Relaxed structures from a DFT study of interstitial H in amorphous InGaZnO4 of low density (5.24 g/cm³)

They can include metastable forms and reference structures, such as a clean host or a free molecule. Learned potentials proposed many of the starting structures, and made any amorphous part.

A periodic cell (24 Ga, 1 H, 24 In, 96 O and 24 Zn atoms, charge -1), relaxed in r2SCAN:
169
Lattice="13.1051 0 0 0 13.1051 0 0 0 13.1051" pbc="T T T"
Zn 4.976 1.96 0.048
Ga 9.691 7.673 0.096
O 5.594 12.655 0.07
Zn 10.762 4.596 0.172
O 11.455 8.124 0.238
O 5.138 4.062 0.288
O 1.403 5.429 0.319
O 9.367 5.922 0.547
O 5.558 9.426 0.532
Zn 7.471 10.088 0.497
In 2.532 7.172 0.582
Ga 4.599 11.077 0.569
O 3.17 1.333 0.654
Zn 12.339 12.005 0.707
O 2.759 11.317 0.841
O 10.623 12.798 0.894
O 6.584 6.583 1.106
O 8.712 8.771 1.199
O 7.922 11.783 1.359
O 6.31 2.011 1.543
O 10.286 3.275 1.64
Ga 0.561 4.366 1.605
In 1.535 0.688 1.716
O 12.063 5.461 1.78
Zn 5.483 7.96 1.837
O 1.195 8.364 1.805
Ga 8.092 5.971 1.88
O 0.487 2.531 1.972
Ga 5.632 3.727 2.005
In 12.474 7.518 2.009
Zn 1.444 10.325 2.039
In 6.362 13.054 2.142
Ga 9.385 12.551 2.248
O 3.722 7.125 2.309
In 8.472 2.623 2.439
O 0.247 11.997 2.434
Zn 11.793 2.166 2.508
O 7.306 4.366 2.501
O 5.037 11.403 2.465
Zn 9.775 9.3 2.653
O 8.209 0.706 3.056
O 1.319 5.058 3.224
O 4.369 3.859 3.297
In 10.747 4.796 3.346
Zn 3.234 5.469 3.438
O 9.116 6.241 3.394
O 11.306 8.446 3.404
O 10.07 11.189 3.376
O 10.878 0.832 3.511
O 2.421 0.547 3.551
O 2.545 10.238 3.681
O 5.655 8.601 3.778
O 5.277 0.526 3.996
In 3.452 8.453 4.005
Zn 5.974 10.461 4.008
In 3.666 12.06 4.002
In 12.042 12.28 4.04
O 12.088 3.35 4.202
O 9.244 3.473 4.241
O 7.383 11.653 4.352
O 8.718 8.935 4.468
Ga 0.503 4.274 4.702
Zn 8.075 4.916 4.719
In 4.498 2.365 4.791
Ga 8.914 10.771 4.826
O 11.745 5.973 4.865
O 3.391 6.677 5.004
Zn 7.044 7.95 5.012
Ga 1.667 1.243 5.085
Zn 10.419 2.033 5.074
In 10.294 7.527 5.055
O 1.934 3.068 5.171
In 7.112 0.474 5.254
O 0.181 0.318 5.436
O 6.675 6.039 5.383
O 4.588 10.878 5.482
O 6.481 2.46 5.582
O 11.375 11.716 5.872
O 3.246 0.897 6.032
Zn 4.786 5.876 6.007
O 8.977 0.972 6.134
O 9.356 5.907 6.198
O 4.251 3.944 6.302
O 0.493 4.65 6.559
In 11.275 4.936 6.632
O 8.84 10.973 6.625
O 10.639 3.019 6.787
Ga 2.43 3.952 6.89
O 7.416 8.308 7.02
O 10.511 8.555 7.006
Ga 12.722 12.504 7.027
Zn 9.874 12.56 6.966
O 6.309 12.727 7.066
Zn 5.844 3.264 7.244
Ga 4.94 11.479 7.156
In 7.645 6.189 7.399
Ga 8.875 9.367 7.515
In 8.87 2.554 7.657
O 0.212 10.861 7.698
Ga 2.713 0.763 7.805
O 5.448 6.481 7.846
O 2.668 5.519 7.858
O 7.434 4.13 7.984
In 12.262 9.182 8.005
O 11.262 0.034 8.14
O 0.995 0.214 8.153
O 2.336 2.596 8.246
Zn 0.651 5.864 8.178
O 0.633 7.77 8.21
Zn 5.535 8.344 8.327
O 3.785 12.448 8.299
O 5.329 10.213 8.439
O 5.298 1.968 8.604
O 11.553 5.579 8.584
Ga 6.386 0.477 8.671
O 8.136 1.022 8.932
Ga 4.049 5.871 9.002
O 12.345 2.568 9.196
O 8.585 9.932 9.217
O 8.601 6.463 9.331
Zn 1.031 11.664 9.33
Ga 1.008 3.005 9.469
Ga 11.866 0.839 9.64
O 3.715 7.597 9.686
O 9.359 3.242 9.804
Zn 11.15 3.974 9.783
Zn 6.784 10.416 9.81
O 0.962 4.785 9.868
O 11.28 8.909 9.917
Zn 7.739 4.548 10.046
In 10.656 6.893 9.967
In 1.73 8.035 9.985
O 4.67 4.618 10.112
Zn 4.201 11.852 10.12
O 6.129 12.458 10.14
Ga 5.167 2.903 10.222
O 6.307 8.451 10.297
O 0.964 9.939 10.353
O 12.64 12.436 10.431
Ga 8.348 1.874 10.593
Ga 7.686 7.354 10.709
O 2.374 12.348 10.774
O 6.901 2.956 10.908
In 9.683 10.395 10.92
O 1.07 2.198 11.126
O 0.167 7.262 11.158
O 4.394 1.697 11.326
O 11.097 5.304 11.319
H 12.978 12.621 11.319
O 11.126 1.301 11.358
O 7.081 5.802 11.462
O 9.22 8.086 11.464
In 4.611 8.545 11.578
O 4.278 10.621 11.633
In 0.165 5.276 11.702
In 12.476 9.114 11.731
O 7.554 10.743 11.715
O 8.331 0.564 11.873
In 2.531 0.965 11.857
Ga 6.907 12.47 11.892
O 2.49 8.569 12.13
In 2.057 10.664 12.074
Zn 10.109 12.847 12.147
Ga 12.66 1.937 12.252
O 4.363 6.77 12.587
Ga 5.764 5.636 12.732
O 12.498 3.641 12.891
O 0.354 0.451 13.042
O 0.124 10.532 13.023

A periodic cell (24 Ga, 1 H, 24 In, 96 O and 24 Zn atoms, charge -1), relaxed in HSE06:
169
Lattice="13.1051 0 0 0 13.1051 0 0 0 13.1051" pbc="T T T"
Zn 4.923 1.986 0.058
Ga 9.692 7.678 0.082
O 5.593 12.636 0.062
Zn 10.777 4.605 0.171
O 11.454 8.122 0.218
O 5.122 4.076 0.313
O 1.414 5.434 0.323
O 9.377 5.93 0.535
O 5.554 9.425 0.537
Zn 7.466 10.077 0.478
O 3.133 1.307 0.639
In 2.524 7.184 0.579
Ga 4.599 11.073 0.565
Zn 12.345 11.999 0.708
O 2.764 11.273 0.833
O 10.602 12.752 0.887
O 6.586 6.566 1.134
O 8.727 8.78 1.18
O 7.876 11.762 1.367
O 6.254 1.992 1.537
Ga 0.585 4.399 1.629
In 1.509 0.722 1.722
O 10.304 3.304 1.657
O 12.085 5.483 1.793
Zn 5.484 7.955 1.843
O 1.176 8.375 1.774
Ga 8.107 5.941 1.865
O 0.497 2.568 1.977
Ga 5.646 3.709 2.013
In 12.465 7.543 1.987
Zn 1.465 10.327 2.064
In 6.346 13.07 2.131
Ga 9.348 12.51 2.211
O 3.706 7.156 2.311
O 0.242 12.002 2.436
Zn 11.805 2.213 2.529
In 8.525 2.624 2.472
O 7.338 4.325 2.454
O 5.028 11.425 2.465
Zn 9.765 9.293 2.659
O 8.22 0.709 2.999
O 1.341 5.064 3.247
O 4.402 3.867 3.32
In 10.766 4.83 3.352
Zn 3.255 5.486 3.442
O 9.12 6.235 3.376
O 11.3 8.431 3.393
O 10.063 11.198 3.364
O 2.412 0.536 3.541
O 10.908 0.877 3.536
O 2.562 10.232 3.702
O 5.665 8.624 3.783
O 5.283 0.528 4.002
In 3.481 8.464 4.016
Zn 5.975 10.493 3.999
In 3.666 12.067 3.996
In 12.037 12.314 4.027
O 12.095 3.397 4.21
O 9.264 3.499 4.249
O 7.402 11.667 4.363
O 8.736 8.944 4.474
Ga 0.519 4.281 4.715
Zn 8.119 4.963 4.733
In 4.52 2.364 4.797
Ga 8.932 10.781 4.826
O 11.728 5.998 4.888
O 3.418 6.701 5.005
Zn 7.049 7.962 5.022
Ga 1.675 1.236 5.079
Zn 10.419 2.052 5.092
In 10.308 7.551 5.069
O 1.92 3.058 5.186
In 7.1 0.459 5.276
O 0.205 0.295 5.431
O 6.681 6.046 5.387
O 4.589 10.905 5.478
O 6.473 2.429 5.609
O 11.37 11.736 5.841
O 3.25 0.907 6.026
Zn 4.793 5.867 6.011
O 8.962 0.987 6.139
O 9.352 5.935 6.203
O 4.249 3.934 6.302
O 0.488 4.655 6.561
In 11.264 4.947 6.629
O 8.861 10.972 6.621
O 10.615 3.046 6.802
Ga 2.432 3.93 6.894
O 7.438 8.305 7.011
O 10.529 8.567 7.003
Ga 12.72 12.479 7.011
Zn 9.879 12.575 6.954
O 6.313 12.712 7.079
Ga 4.938 11.475 7.159
Zn 5.838 3.258 7.258
In 7.635 6.202 7.398
Ga 8.883 9.368 7.504
In 8.856 2.565 7.661
O 0.179 10.834 7.692
Ga 2.704 0.746 7.79
O 5.444 6.479 7.849
O 2.67 5.491 7.863
O 7.435 4.14 7.972
In 12.276 9.143 8.02
O 11.273 0.027 8.129
O 1.001 0.176 8.133
O 2.315 2.574 8.24
Zn 0.657 5.853 8.178
O 0.654 7.757 8.232
O 3.785 12.447 8.292
Zn 5.454 8.33 8.387
O 5.322 10.208 8.438
O 5.301 1.962 8.617
O 11.528 5.585 8.574
Ga 6.383 0.474 8.673
O 8.125 1.039 8.926
Ga 4.047 5.855 8.998
O 12.342 2.558 9.198
O 8.594 9.921 9.208
O 8.573 6.455 9.334
Zn 1.017 11.644 9.323
Ga 1.001 2.994 9.469
Ga 11.866 0.83 9.628
O 3.725 7.585 9.682
O 9.349 3.244 9.811
Zn 11.147 3.973 9.774
Zn 6.793 10.406 9.8
O 0.945 4.768 9.872
O 11.3 8.851 9.92
Zn 7.722 4.545 10.047
In 10.614 6.872 9.956
In 1.753 8.035 9.994
O 4.664 4.601 10.096
Zn 4.198 11.843 10.117
O 6.127 12.455 10.134
Ga 5.158 2.892 10.228
O 6.297 8.449 10.318
O 0.982 9.922 10.345
O 12.641 12.436 10.422
Ga 8.335 1.877 10.589
Ga 7.669 7.344 10.716
O 2.373 12.332 10.785
O 6.891 2.953 10.905
In 9.684 10.386 10.904
O 1.065 2.17 11.113
O 0.249 7.263 11.212
O 11.13 1.293 11.344
O 4.363 1.711 11.334
O 11.116 5.322 11.304
H 12.97 12.609 11.311
O 7.062 5.802 11.475
O 9.208 8.068 11.453
In 4.621 8.553 11.609
O 4.282 10.614 11.63
In 0.175 5.279 11.703
In 12.488 9.09 11.717
O 7.56 10.746 11.704
In 2.518 0.949 11.847
O 8.319 0.559 11.854
Ga 6.898 12.462 11.883
O 2.52 8.574 12.132
In 2.056 10.651 12.073
Zn 10.101 12.861 12.141
Ga 12.655 1.941 12.236
O 4.37 6.783 12.61
Ga 5.758 5.64 12.758
O 12.495 3.646 12.861
O 0.108 10.541 12.965
O 0.328 0.473 13.065

A periodic cell (24 Ga, 24 In, 96 O and 24 Zn atoms), relaxed in r2SCAN:
168
Lattice="13.1051 0 0 0 13.1051 0 0 0 13.1051" pbc="T T T"
Zn 4.996 1.995 0.034
Zn 10.781 4.618 0.145
Ga 9.712 7.695 0.066
O 5.651 12.625 0.05
O 11.492 8.102 0.188
O 5.138 4.104 0.28
O 1.389 5.492 0.276
O 9.364 5.949 0.503
O 5.636 9.482 0.499
Zn 7.534 10.163 0.495
In 2.527 7.214 0.564
Ga 4.621 11.089 0.569
O 3.219 1.335 0.671
Zn 12.398 12.065 0.662
O 2.777 11.294 0.836
O 10.677 12.817 0.987
O 6.597 6.629 1.08
O 8.781 8.838 1.155
O 7.982 11.854 1.368
O 6.323 2.038 1.529
Ga 0.541 4.386 1.547
O 10.292 3.278 1.608
In 1.565 0.744 1.747
O 12.046 5.485 1.761
Ga 8.098 5.995 1.847
Zn 5.482 8.004 1.794
O 1.185 8.409 1.77
O 0.484 2.553 1.994
Ga 5.626 3.755 1.998
In 12.488 7.523 2.005
Zn 1.454 10.356 2.072
In 6.383 13.079 2.147
O 3.721 7.162 2.286
Ga 9.426 12.615 2.331
In 8.461 2.652 2.399
O 0.264 12.012 2.438
Zn 11.788 2.166 2.517
O 7.304 4.4 2.479
O 5.041 11.441 2.458
Zn 9.816 9.352 2.629
O 8.208 0.755 3.095
O 1.307 5.077 3.178
O 4.38 3.891 3.304
In 10.744 4.801 3.319
Zn 3.219 5.491 3.409
O 9.119 6.258 3.361
O 11.323 8.475 3.384
O 10.085 11.209 3.411
O 10.881 0.824 3.541
O 2.42 0.565 3.58
O 5.646 8.621 3.744
O 2.558 10.259 3.695
O 5.279 0.568 3.999
In 3.453 8.465 3.998
Zn 5.958 10.475 3.997
In 3.677 12.09 4.006
In 12.088 12.29 4.067
O 12.075 3.362 4.2
O 9.238 3.483 4.213
O 7.355 11.686 4.325
O 8.701 8.939 4.433
Ga 0.507 4.281 4.662
Zn 8.062 4.923 4.682
In 4.494 2.403 4.808
O 11.734 5.992 4.829
Ga 8.868 10.775 4.781
O 3.384 6.685 4.987
In 10.282 7.532 5
Zn 7.026 7.932 4.95
Ga 1.677 1.277 5.109
Zn 10.393 2.049 5.073
O 1.952 3.098 5.152
In 7.103 0.5 5.267
O 6.66 6.032 5.355
O 0.195 0.361 5.496
O 4.589 10.899 5.477
O 6.472 2.479 5.628
O 11.441 11.717 5.905
Zn 4.782 5.876 5.977
O 3.254 0.906 6.052
O 8.975 0.971 6.167
O 9.338 5.926 6.159
O 4.221 3.97 6.342
O 0.472 4.66 6.524
In 11.252 4.95 6.583
O 8.84 10.986 6.574
O 10.615 3.035 6.783
Ga 2.382 3.992 6.904
Zn 9.913 12.551 6.92
O 7.372 8.303 6.951
O 10.5 8.565 6.975
Ga 12.761 12.523 7.075
O 6.289 12.744 7.084
Ga 4.922 11.492 7.152
Zn 5.812 3.283 7.279
In 7.638 6.197 7.37
Ga 8.837 9.351 7.397
In 8.848 2.586 7.663
O 0.291 10.854 7.669
Ga 2.729 0.79 7.819
O 5.436 6.486 7.836
O 2.598 5.549 7.903
In 12.242 9.229 7.936
O 7.412 4.157 7.992
O 0.568 7.776 8.148
O 2.241 2.587 8.204
Zn 0.567 5.849 8.184
O 11.274 12.965 8.223
O 1.016 0.195 8.254
Zn 5.531 8.355 8.291
O 3.739 12.42 8.319
O 5.304 10.215 8.414
O 11.482 5.575 8.548
O 5.245 1.963 8.622
Ga 6.374 0.496 8.684
O 8.109 1.068 8.969
Ga 4.029 5.89 8.979
O 8.496 9.891 9.094
O 12.162 2.318 9.241
Zn 1.257 11.606 9.217
O 8.602 6.524 9.308
Ga 0.822 2.805 9.383
O 3.716 7.639 9.646
O 0.7 4.609 9.748
Ga 11.42 0.645 9.833
O 9.334 3.281 9.82
Zn 11.181 3.934 9.758
Zn 6.759 10.461 9.767
In 1.727 8.087 9.865
O 11.285 8.988 9.94
Zn 7.733 4.619 10.03
In 10.681 6.893 9.961
O 4.564 4.636 10.129
Ga 5.1 2.935 10.227
Zn 4.206 11.899 10.153
O 6.163 12.433 10.15
O 6.311 8.537 10.303
O 0.96 9.997 10.299
Ga 8.26 1.973 10.609
Ga 7.687 7.42 10.68
In 9.694 10.333 10.652
O 10.752 12.078 10.848
O 2.332 12.364 10.772
O 6.832 3.063 10.895
O 0.145 7.221 10.976
O 1.111 2.221 11.109
O 4.41 1.665 11.323
O 11.113 5.295 11.306
O 7.05 5.878 11.424
O 9.241 8.149 11.432
O 11.184 1.441 11.511
In 4.575 8.566 11.527
In 0.2 5.253 11.635
O 4.262 10.633 11.621
In 12.584 9.04 11.735
O 7.841 10.848 11.692
O 8.27 0.726 11.945
In 2.532 0.97 11.884
Ga 6.982 12.5 11.895
O 2.414 8.575 12.064
In 2.041 10.693 12.078
Ga 12.77 1.981 12.285
Zn 10.048 0.036 12.354
O 4.363 6.828 12.585
Ga 5.762 5.682 12.723
O 12.575 3.688 12.928
O 0.093 10.553 12.961
O 0.445 0.487 13.068
